Relaxed crystal structures

CeRh2B2C (I4/mmm), relaxed in r2SCAN:
{"group": "I4/mmm", "cell": {"a": 3.843, "c": 10.17}, "sites": [["Ce", "2a", 0, 0, 0], ["Rh", "4d", 0, 0.5, 0.25], ["B", "4e", 0, 0, 0.3522], ["C", "2b", 0, 0, 0.5]]}

Ca4Ni3C5 (C2/m), relaxed in r2SCAN:
{"group": "C2/m", "cell": {"a": 11.049, "b": 3.744, "c": 9.743, "beta": 112.56}, "sites": [["Ca", "4i", 0.1001, 0, 0.3983], ["Ca", "4i", 0.2555, 0, 0.8368], ["Ni", "2a", 0, 0, 0], ["Ni", "4i", 0.4589, 0, 0.163], ["C", "2b", 0, 0.5, 0], ["C", "4i", 0.3277, 0, 0.3888], ["C", "4i", 0.3983, 0, 0.3095]]}

LaRh2B2C (I4/mmm), relaxed in r2SCAN:
{"group": "I4/mmm", "cell": {"a": 3.885, "c": 10.307}, "sites": [["La", "2a", 0, 0, 0], ["Rh", "4d", 0, 0.5, 0.25], ["B", "4e", 0, 0, 0.3544], ["C", "2b", 0, 0, 0.5]]}

CeCr2Si2C (P4/mmm), no spin, relaxed in r2SCAN:
{"group": "P4/mmm", "cell": {"a": 3.969, "c": 5.247}, "sites": [["Ce", "1a", 0, 0, 0], ["Cr", "2e", 0, 0.5, 0.5], ["Si", "2h", 0.5, 0.5, 0.2292], ["C", "1b", 0, 0, 0.5]]}

Fe3SnC (Pm-3m), relaxed in r2SCAN:
{"group": "Pm-3m", "cell": {"a": 3.929}, "sites": [["Fe", "3c", 0, 0.5, 0.5], ["Sn", "1a", 0, 0, 0], ["C", "1b", 0.5, 0.5, 0.5]]}

Fe3SnC (Pm-3m), relaxed in PBEsol:
{"group": "Pm-3m", "cell": {"a": 3.782}, "sites": [["Fe", "3c", 0, 0.5, 0.5], ["Sn", "1a", 0, 0, 0], ["C", "1b", 0.5, 0.5, 0.5]]}
